Relaxed surfaces of V9Hf7Si8 (P4mm)

Miller indices refer to the conventional cell with roughly a = 7.2 Å, c = 7.1 Å. A slab's termination, or an adsorbate's site, needn't be the most stable one. Unless it was free, the lattice is the bulk crystal's, which may come from another functional.

A (001) slab (14 Hf, 16 Si and 18 V atoms), relaxed in r2SCAN with the first 16 atoms held:
48
Lattice="7.2339 0 0 0 7.2339 0 0 0 27.2591" pbc="T T F"
Si 3.617 0 11.828
Si 0 3.617 11.828
Si 3.617 3.617 11.808
Si 0 0 11.892
Hf 1.801 1.801 12.646
Hf 5.433 1.801 12.646
Hf 1.801 5.433 12.646
Hf 5.433 5.433 12.646
V 0 0 14.613
Hf 3.617 0 14.617
Hf 0 3.617 14.617
Hf 3.617 3.617 14.627
Si 1.754 1.754 15.397
Si 5.48 1.754 15.397
Si 1.754 5.48 15.397
Si 5.48 5.48 15.397
Hf 3.617 3.617 7.613
Hf 3.617 0 7.661
Hf 0 3.617 7.661
V 0 0 8.156
Si 1.791 1.791 8.251
Si 5.443 1.791 8.251
Si 1.791 5.443 8.251
Si 5.443 5.443 8.251
V 3.617 1.803 10.033
V 1.803 3.617 10.033
V 5.431 3.617 10.033
V 3.617 5.431 10.033
V 1.813 0 10.06
V 5.421 0 10.06
V 0 1.813 10.06
V 0 5.421 10.06
V 1.791 0 17.209
V 5.443 0 17.209
V 0 1.791 17.209
V 3.617 1.79 17.169
V 1.79 3.617 17.169
V 5.444 3.617 17.169
V 0 5.443 17.209
V 3.617 5.444 17.169
Si 3.617 0 18.942
Si 0 3.617 18.942
Si 3.617 3.617 18.876
Si 0 0 18.981
Hf 1.821 1.821 19.589
Hf 5.413 1.821 19.589
Hf 1.821 5.413 19.589
Hf 5.413 5.413 19.589

A (221) slab (35 Hf, 40 Si and 45 V atoms), relaxed in r2SCAN with the first 32 atoms held:
120
Lattice="10.2303 0 0 5.1151 15.1174 0 0 0 25.9139" pbc="T T F"
Si 5.115 2.448 11.048
Si 7.595 9.98 11.121
Si 12.865 9.98 11.121
Si 10.23 2.395 11.194
Si 2.558 5.757 12.32
Si 7.673 5.757 12.32
Si 10.23 13.296 12.313
Si 5.115 13.375 12.342
Hf 5.115 6.53 12.587
Hf 10.23 6.523 12.607
Hf 7.662 14.085 12.597
Hf 12.798 14.085 12.597
V 1.265 3.676 12.946
V 3.825 3.652 12.91
V 6.405 3.652 12.91
V 8.965 3.676 12.946
V 3.85 11.244 12.92
V 6.38 11.244 12.92
V 8.94 11.203 12.931
V 11.52 11.203 12.931
Hf 5.115 0.831 13.267
V 10.23 0.818 13.262
Hf 7.673 8.381 13.264
Hf 12.788 8.381 13.264
Si 2.48 1.556 13.528
Si 7.75 1.556 13.528
Si 5.115 9.141 13.455
Si 10.23 9.089 13.6
Si 5.115 4.872 14.72
Si 10.23 4.951 14.749
Si 7.673 12.45 14.727
Si 12.788 12.45 14.727
Si 5.115 0.052 7.412
Si 2.571 7.491 7.363
Si 7.659 7.491 7.363
Si 5.115 15.001 7.38
Hf 2.566 0.628 7.844
Hf 7.664 0.628 7.844
Hf 10.23 8.136 7.861
Hf 5.115 8.197 7.905
V 8.962 5.421 8.229
V 11.498 5.421 8.229
V 3.902 5.464 8.192
V 6.328 5.464 8.192
V 6.465 12.978 8.218
V 8.924 13.05 8.177
V 11.537 13.05 8.177
V 13.995 12.978 8.218
Hf 10.23 2.543 8.534
Si 2.668 3.274 8.485
Si 7.562 3.274 8.485
Hf 7.68 10.105 8.472
Hf 12.781 10.105 8.472
Si 10.23 10.873 8.505
V 5.115 2.464 8.631
Si 5.115 10.844 8.627
Si 10.23 6.628 9.979
Si 5.115 6.687 9.989
Si 7.676 14.211 9.971
Si 12.784 14.211 9.971
Hf 10.23 14.975 10.139
Hf 2.568 7.393 10.15
Hf 7.663 7.393 10.15
Hf 5.115 14.946 10.174
V 3.833 4.543 10.47
V 6.397 4.543 10.47
V 8.942 4.504 10.509
V 11.518 4.504 10.509
V 6.375 12.099 10.523
V 8.939 12.082 10.476
V 11.522 12.082 10.476
V 14.085 12.099 10.523
Hf 2.558 1.731 10.821
Hf 7.672 1.731 10.821
V 5.115 9.266 10.817
Hf 10.23 9.286 10.841
Hf 2.549 5.612 15.048
Hf 7.681 5.612 15.048
Hf 5.115 13.175 15.021
Hf 10.23 13.178 15.056
V 1.271 2.83 15.346
V 8.959 2.83 15.346
V 3.836 10.345 15.326
V 6.395 10.345 15.326
V 3.809 2.792 15.366
V 6.421 2.792 15.366
V 8.97 10.362 15.391
V 11.49 10.362 15.391
Hf 5.115 7.533 15.688
V 10.23 7.494 15.687
Hf 7.677 15.07 15.695
Hf 12.783 15.07 15.695
Si 10.23 0.699 15.761
Si 5.115 0.683 15.862
Si 7.76 8.214 15.876
Si 12.701 8.214 15.876
Hf 10.23 4.832 17.338
Si 5.115 11.563 17.326
Si 2.556 4.008 17.385
Si 7.674 4.008 17.385
Hf 5.115 4.808 17.353
Si 10.23 11.662 17.392
Hf 7.689 12.366 17.387
Hf 12.771 12.366 17.387
V 1.262 1.833 17.593
V 8.968 1.833 17.593
V 3.747 9.452 17.611
V 6.484 9.452 17.611
V 3.917 1.835 17.668
V 6.313 1.835 17.668
V 8.964 9.447 17.651
V 11.497 9.447 17.651
V 10.23 14.339 17.764
Hf 5.115 14.331 17.939
Hf 2.58 6.724 18.02
Hf 7.651 6.724 18.02
Si 10.23 7.382 18.357
Si 7.793 14.893 18.444
Si 12.667 14.893 18.444
Si 5.115 7.464 18.484

A (110) slab (21 Hf, 24 Si and 27 V atoms), relaxed in r2SCAN with the first 24 atoms held:
72
Lattice="7.1128 0 0 0 10.2303 0 0 0 29.155" pbc="T T F"
Si 5.332 5.115 12.615
Hf 2.582 0 12.703
Si 1.764 2.558 12.692
Hf 4.552 2.558 12.692
Hf 2.582 5.115 12.682
Si 1.764 7.673 12.692
Hf 4.552 7.673 12.692
Si 5.332 0 12.77
V 0.017 1.265 13.985
V 7.095 3.825 13.96
V 7.095 6.405 13.96
V 0.017 8.965 13.985
Si 1.827 0 15.25
V 4.548 0 15.25
Hf 2.582 2.547 15.25
Si 5.332 2.48 15.25
Si 1.743 5.115 15.25
Hf 4.562 5.115 15.25
Hf 2.582 7.683 15.25
Si 5.332 7.75 15.25
V 0.017 1.265 16.515
V 7.095 3.825 16.54
V 7.095 6.405 16.54
V 0.017 8.965 16.515
Si 5.394 0 7.473
Si 1.748 2.573 7.471
Si 1.748 7.657 7.471
Si 5.348 5.115 7.623
Hf 2.557 0 7.689
Hf 4.56 2.538 7.662
Hf 2.616 5.115 7.727
Hf 4.56 7.692 7.662
V 7.111 1.298 8.819
V 0.026 3.856 8.824
V 0.026 6.375 8.824
V 7.111 8.932 8.819
Si 1.724 0 10.149
Hf 4.559 0 10.147
Hf 2.591 2.573 10.124
Si 5.355 2.638 10.134
Si 5.355 7.592 10.134
Hf 2.591 7.657 10.124
Si 1.791 5.115 10.156
V 4.503 5.115 10.156
V 7.092 1.288 11.436
V 0.014 3.846 11.407
V 0.014 6.385 11.407
V 7.092 8.943 11.436
Si 5.322 0 17.701
Hf 2.581 0 17.809
Si 1.767 2.561 17.8
Hf 4.546 2.563 17.828
Si 5.344 5.115 17.825
Si 1.767 7.67 17.8
Hf 4.546 7.667 17.828
Hf 2.584 5.115 17.86
V 7.087 1.287 19.073
V 0.002 3.852 19.123
V 0.002 6.378 19.123
V 7.087 8.944 19.073
V 4.596 5.115 20.144
Hf 4.641 0 20.277
Hf 2.494 2.573 20.322
Hf 2.494 7.657 20.322
Si 1.863 0 20.541
Si 5.188 2.676 20.519
Si 5.188 7.554 20.519
Si 2.016 5.115 20.63
V 7.077 1.313 21.402
V 7.077 8.917 21.402
V 7.044 4.012 21.473
V 7.044 6.218 21.473

A (111) slab (21 Hf, 24 Si and 27 V atoms), relaxed in r2SCAN with the first 24 atoms held:
72
Lattice="10.145 0 0 4.9869 8.8347 0 0 0 26.3102" pbc="T T F"
V 1.969 1.15 11.653
Hf 9.526 5.562 11.661
Si 6.501 0.834 12.103
V 9.029 0.813 12.133
V 7.749 3.031 12.093
Si 10.314 2.971 12.111
Si 3.922 5.251 12.103
V 6.449 5.259 12.093
V 5.146 7.463 12.133
Si 7.657 7.522 12.111
Hf 4.632 2.705 12.573
Hf 12.209 7.128 12.589
Hf 12.112 4.11 13.732
Hf 9.532 8.527 13.732
Si 2.67 1.559 14.124
V 10.304 1.558 14.187
Si 6.515 3.804 14.168
V 9.05 3.79 14.187
V 7.749 6.018 14.187
Si 10.314 6.022 14.25
V 6.422 8.208 14.187
Si 14.022 8.187 14.217
Hf 7.222 1.243 14.657
Hf 4.632 5.678 14.657
Hf 14.458 8.441 7.69
Si 7.574 1.533 7.775
Si 11.472 3.735 7.813
Si 5.058 5.843 7.775
Si 8.892 8.154 7.813
V 6.597 3.852 8.014
V 5.074 1.522 8.066
V 3.819 3.671 8.066
V 12.708 5.938 8.073
V 11.418 8.147 8.073
Hf 2.099 1.226 8.519
Hf 9.683 5.653 8.47
Hf 9.5 2.583 9.474
Hf 6.919 7.003 9.474
V 7.772 0.067 10.043
V 6.426 2.27 10.015
V 5.136 4.48 10.015
Si 7.719 4.507 10.018
V 3.879 6.735 10.043
Si 0.21 0.122 10.109
Si 3.856 2.251 10.124
Si 11.476 6.7 10.08
Hf 12.194 4.152 10.466
Hf 9.61 8.578 10.466
Hf 4.532 2.646 15.82
V 12.105 7.067 15.823
V 2.754 0.114 16.226
Si 5.351 0.065 16.198
V 1.453 2.342 16.226
Si 2.687 4.628 16.198
Si 9.043 2.322 16.273
V 10.322 4.545 16.296
Si 6.467 6.734 16.273
V 9.032 6.755 16.296
Hf 7.23 4.221 16.845
Hf 14.789 8.634 16.813
Hf 7.062 1.185 17.829
Hf 4.503 5.568 17.829
V 4.071 0.802 18.193
V 2.7 3.151 18.193
V 11.629 5.335 18.231
V 10.363 7.505 18.231
Si 1.612 0.941 18.441
Si 12.844 7.499 18.361
Si 5.209 3.042 18.489
Si 9.147 5.34 18.508
Hf 9.898 2.81 18.675
Hf 7.312 7.238 18.675
